Computed properties of Y3NiIn2Al3 (P-62m)

Y3NiIn2Al3 was built from Y3NiZn2Al3 (P-62m; itself a constructed crystal) by replacing Zn by In.

How was it computed?
Our DFT code relaxed the cell in r2SCAN, with our DFT code's soft PAW datasets, plane waves to 500 eV, Gaussian smearing of 0.1 eV. A copy was also relaxed with PBEsol (our DFT code).

Computing times, on virtual CPUs of a shared AMD EPYC server
Method | k-points | One run
r2SCAN (our DFT code) | 5×5×7 | 38 s on 1 CPU
PBEsol (our DFT code) | 5×5×7 | 27 s on 1 CPU
r2SCAN+rVV10 (our DFT code) | 5×5×7 | 26 s on 1 CPU
TM (VASP) | 5×5×7 | not given
HSE06 (our DFT code) | 5×5×7 | 90 s on 4 CPUs
HSEsol (our DFT code) | 5×5×7 | 76 s on 4 CPUs
PBEsol+DMFT (w2dynamics) | 8×6×6 | not given
One run is the wall time to compute the 9-atom cell from scratch, at fixed geometry with those k-points, plus any analysis of its bands, orbitals and charges, which differs between methods. DMFT's k-points and times are for primitive cells, which can have fewer atoms, and one run covers its bands and all the iterations of its loop.

The properties listed below are for a state with no moment on Ni. The resistivity is only the part that phonons cause in a perfect, ordered crystal, by the Boltzmann equation with harmonic phonons and no thermal expansion. In tests, half of 74 compounds measured 1.1 to 2 times r2SCAN's value, or 1.2 to 2.1 times PBEsol's, in part from their defects. A quarter measured more, carbides often several times as much, and a few about a third less than was computed. The mean over directions is the inverse of the mean conductivity, and is near a polycrystal's value.

Where are the atoms?
The crystal is hexagonal (P-62m). Its primitive cell in JSON:
{"lattice_angstrom": [[7.149, 0.0, 0.0], [-3.5745, 6.1912, 0.0], [0.0, 0.0, 4.3465]], "species": ["Al", "Al", "Al", "Ni", "In", "In", "Y", "Y", "Y"], "fractional": [[0.7784, 0.0, 0.5], [0.2216, 0.2216, 0.5], [0.0, 0.7784, 0.5], [0.0, 0.0, 0.0], [0.3333, 0.6667, 0.5], [0.6667, 0.3333, 0.5], [0.3915, 0.0, 0.0], [0.6085, 0.6085, 0.0], [0.0, 0.3915, 0.0]]}

What does the calculation predict?
Property | r2SCAN | PBEsol
Formation energy (eV/atom) | −0.624 | −0.576
Volume per atom (Å³) | 21.38 | 20.83
Resistivity from phonons at 300 K (mean over directions), in μΩ cm | 28.1 | 30.4
Bulk modulus (GPa) | n/a | 84

It has no band gap in r2SCAN. It has none in HSE06 or HSEsol either. Dynamical mean-field theory (PBEsol+DMFT in w2dynamics; U = 8.5 eV and J = 0.93 eV on Ni d) describes the paramagnet at 600 K. Such results depend on U and J. The paramagnet is a Fermi liquid. It has a mass enhancement of 1.0 and no large unscreened d moment.

What is known of its stability?
At 0 K, r2SCAN finds no imaginary vibration in a supercell of 108 atoms.